Relaxed structures from a DFT study of the reaction GeH4(g) → GeH3* + H* (dissociative adsorption) at the two atoms of one dimer (bare Ge and bare Ge) on clean Si(001)-2×1

They can include metastable forms and reference structures, such as a clean host or a free molecule. Learned potentials proposed many of the starting structures, and made any amorphous part.

A slab (Ge3H36Si110), relaxed in r2SCAN+rVV10 with the first 64 atoms held:
149
Lattice="15.3748 0 0 0 15.3748 0 0 0 25" pbc="T T F"
H 1.922 0.789 6
H 5.766 0.789 6
H 9.609 0.789 6
H 13.453 0.789 6
H 1.922 3.055 6
H 5.766 3.055 6
H 9.609 3.055 6
H 13.453 3.055 6
H 1.922 4.633 6
H 5.766 4.633 6
H 9.609 4.633 6
H 13.453 4.633 6
H 1.922 6.899 6
H 5.766 6.899 6
H 9.609 6.899 6
H 13.453 6.899 6
H 1.922 8.476 6
H 5.766 8.476 6
H 9.609 8.476 6
H 13.453 8.476 6
H 1.922 10.742 6
H 5.766 10.742 6
H 9.609 10.742 6
H 13.453 10.742 6
H 1.922 12.32 6
H 5.766 12.32 6
H 9.609 12.32 6
H 13.453 12.32 6
H 1.922 14.586 6
H 5.766 14.586 6
H 9.609 14.586 6
H 13.453 14.586 6
Si 1.922 1.922 6.968
Si 5.766 1.922 6.968
Si 9.609 1.922 6.968
Si 13.453 1.922 6.968
Si 1.922 5.766 6.968
Si 5.766 5.766 6.968
Si 9.609 5.766 6.968
Si 13.453 5.766 6.968
Si 1.922 9.609 6.968
Si 5.766 9.609 6.968
Si 9.609 9.609 6.968
Si 13.453 9.609 6.968
Si 1.922 13.453 6.968
Si 5.766 13.453 6.968
Si 9.609 13.453 6.968
Si 13.453 13.453 6.968
Si 0 1.922 8.327
Si 3.844 1.922 8.327
Si 7.687 1.922 8.327
Si 11.531 1.922 8.327
Si 0 5.766 8.327
Si 3.844 5.766 8.327
Si 7.687 5.766 8.327
Si 11.531 5.766 8.327
Si 0 9.609 8.327
Si 3.844 9.609 8.327
Si 7.687 9.609 8.327
Si 11.531 9.609 8.327
Si 0 13.453 8.327
Si 3.844 13.453 8.327
Si 7.687 13.453 8.327
Si 11.531 13.453 8.327
Si 3.909 0 9.682
Si 7.671 0 9.686
Si 11.595 0 9.681
Si 15.359 0 9.685
Si 3.861 3.843 9.685
Si 7.629 3.845 9.688
Si 11.545 3.842 9.684
Si 15.312 3.842 9.678
Si 3.907 7.688 9.682
Si 7.669 7.688 9.685
Si 11.592 7.687 9.682
Si 15.356 7.687 9.684
Si 3.861 11.532 9.685
Si 7.629 11.529 9.689
Si 11.544 11.532 9.685
Si 15.312 11.533 9.678
Si 1.955 0 10.941
Si 9.641 0 10.941
Si 1.891 3.843 10.938
Si 1.951 7.688 10.938
Si 9.637 7.688 10.941
Si 1.89 11.532 10.938
Si 9.584 3.85 10.955
Si 9.584 11.523 10.957
Si 5.793 0 11.143
Si 13.482 0 11.139
Si 5.736 3.841 11.142
Si 13.426 3.838 11.129
Si 5.791 7.688 11.142
Si 13.479 7.687 11.138
Si 5.736 11.534 11.143
Si 13.425 11.536 11.13
Si 1.92 1.922 12.268
Si 9.611 1.92 12.274
Si 1.915 5.766 12.264
Si 9.612 5.775 12.276
Si 1.916 9.609 12.265
Si 9.611 9.598 12.282
Si 1.92 13.451 12.267
Si 9.612 13.455 12.272
Si 13.45 1.922 12.545
Si 5.759 5.765 12.549
Si 13.443 5.754 12.532
Si 13.443 9.62 12.532
Si 13.451 13.453 12.545
Si 5.765 1.92 12.554
Si 5.76 9.612 12.551
Si 5.765 13.455 12.556
Si 3.734 1.814 13.807
Si 11.428 1.813 13.808
Si 0.101 2.03 13.8
Si 7.793 2.02 13.809
Si 0.09 5.647 13.788
Si 7.798 5.645 13.775
Si 3.729 5.871 13.8
Si 11.437 5.872 13.804
Si 3.729 9.506 13.802
Si 11.438 9.501 13.806
Si 0.09 9.728 13.788
Si 7.796 9.731 13.782
Si 0.102 13.343 13.799
Si 7.795 13.357 13.807
Si 3.733 13.562 13.808
Si 11.429 13.564 13.806
Si 0.977 -0.001 14.536
Si 8.693 0.002 14.543
Si 2.844 3.842 14.535
Si 10.545 3.847 14.514
Si 0.944 7.688 14.515
Si 2.839 11.534 14.536
Si 10.551 11.529 14.516
Ge 8.592 7.686 14.745
Si 8.323 3.848 15.237
Si 3.161 7.687 15.239
Si 8.328 11.532 15.235
Si 3.2 0.001 15.262
Si 10.918 0 15.27
Si 0.62 3.845 15.26
Si 0.614 11.53 15.265
Ge 11.048 7.686 15.439
H 7.98 7.65 16.534
H 5.846 6.388 16.65
H 5.863 8.926 16.688
Ge 6.515 7.646 17.162
H 6.773 7.628 18.658

A slab (Ge3H36Si110), relaxed in r2SCAN+rVV10 with the first 64 atoms held:
149
Lattice="15.3748 0 0 0 15.3748 0 0 0 25" pbc="T T F"
H 1.922 0.789 6
H 5.766 0.789 6
H 9.609 0.789 6
H 13.453 0.789 6
H 1.922 3.055 6
H 5.766 3.055 6
H 9.609 3.055 6
H 13.453 3.055 6
H 1.922 4.633 6
H 5.766 4.633 6
H 9.609 4.633 6
H 13.453 4.633 6
H 1.922 6.899 6
H 5.766 6.899 6
H 9.609 6.899 6
H 13.453 6.899 6
H 1.922 8.476 6
H 5.766 8.476 6
H 9.609 8.476 6
H 13.453 8.476 6
H 1.922 10.742 6
H 5.766 10.742 6
H 9.609 10.742 6
H 13.453 10.742 6
H 1.922 12.32 6
H 5.766 12.32 6
H 9.609 12.32 6
H 13.453 12.32 6
H 1.922 14.586 6
H 5.766 14.586 6
H 9.609 14.586 6
H 13.453 14.586 6
Si 1.922 1.922 6.968
Si 5.766 1.922 6.968
Si 9.609 1.922 6.968
Si 13.453 1.922 6.968
Si 1.922 5.766 6.968
Si 5.766 5.766 6.968
Si 9.609 5.766 6.968
Si 13.453 5.766 6.968
Si 1.922 9.609 6.968
Si 5.766 9.609 6.968
Si 9.609 9.609 6.968
Si 13.453 9.609 6.968
Si 1.922 13.453 6.968
Si 5.766 13.453 6.968
Si 9.609 13.453 6.968
Si 13.453 13.453 6.968
Si 0 1.922 8.327
Si 3.844 1.922 8.327
Si 7.687 1.922 8.327
Si 11.531 1.922 8.327
Si 0 5.766 8.327
Si 3.844 5.766 8.327
Si 7.687 5.766 8.327
Si 11.531 5.766 8.327
Si 0 9.609 8.327
Si 3.844 9.609 8.327
Si 7.687 9.609 8.327
Si 11.531 9.609 8.327
Si 0 13.453 8.327
Si 3.844 13.453 8.327
Si 7.687 13.453 8.327
Si 11.531 13.453 8.327
Si 3.909 0 9.681
Si 7.673 0 9.684
Si 11.595 0 9.682
Si 15.358 0 9.685
Si 3.86 3.843 9.683
Si 7.631 3.846 9.686
Si 11.547 3.842 9.686
Si 15.312 3.842 9.679
Si 3.907 7.688 9.682
Si 7.671 7.688 9.684
Si 11.593 7.688 9.682
Si 15.356 7.687 9.684
Si 3.859 11.532 9.683
Si 7.63 11.529 9.687
Si 11.544 11.531 9.688
Si 15.31 11.533 9.679
Si 1.954 0 10.938
Si 9.641 -0.001 10.942
Si 1.89 3.843 10.939
Si 1.951 7.687 10.938
Si 9.638 7.687 10.94
Si 1.888 11.533 10.938
Si 9.586 3.848 10.954
Si 9.582 11.52 10.96
Si 5.795 0.001 11.139
Si 13.481 0 11.143
Si 5.737 3.843 11.136
Si 13.427 3.837 11.136
Si 5.793 7.689 11.139
Si 13.479 7.688 11.141
Si 5.735 11.534 11.137
Si 13.425 11.537 11.137
Si 1.922 1.921 12.265
Si 9.61 1.919 12.274
Si 1.916 5.766 12.266
Si 9.615 5.774 12.274
Si 1.913 9.61 12.264
Si 9.61 9.593 12.287
Si 1.922 13.453 12.266
Si 9.61 13.453 12.273
Si 5.766 1.923 12.546
Si 5.762 5.764 12.543
Si 13.446 5.756 12.538
Si 5.759 9.614 12.543
Si 13.444 9.619 12.539
Si 5.764 13.454 12.547
Si 13.45 1.919 12.552
Si 13.45 13.456 12.554
Si 3.74 1.816 13.798
Si 11.424 1.809 13.812
Si 0.107 2.024 13.802
Si 7.788 2.028 13.805
Si 7.798 5.644 13.767
Si 0.095 5.653 13.797
Si 3.735 5.873 13.797
Si 11.436 5.874 13.805
Si 3.731 9.51 13.793
Si 11.435 9.501 13.813
Si 0.093 9.721 13.796
Si 7.786 9.736 13.784
Si 0.107 13.349 13.803
Si 7.789 13.354 13.802
Si 3.739 13.562 13.801
Si 11.423 13.566 13.812
Si 1.003 -0.001 14.537
Si 8.669 0.003 14.542
Si 2.855 3.844 14.532
Si 10.541 3.847 14.509
Si 0.964 7.688 14.525
Si 2.85 11.536 14.536
Si 10.539 11.529 14.513
Ge 8.579 7.688 14.743
Si 8.32 3.851 15.237
Si 3.189 7.692 15.241
Si 8.318 11.535 15.241
Si 3.229 0.003 15.264
Si 10.892 0.001 15.271
Si 0.632 3.842 15.255
Si 0.626 11.531 15.258
Ge 11.037 7.684 15.443
H 7.872 7.698 16.52
H 5.832 6.272 16.583
Ge 6.641 7.248 17.411
H 5.895 8.533 17.713
H 7.269 6.61 18.637
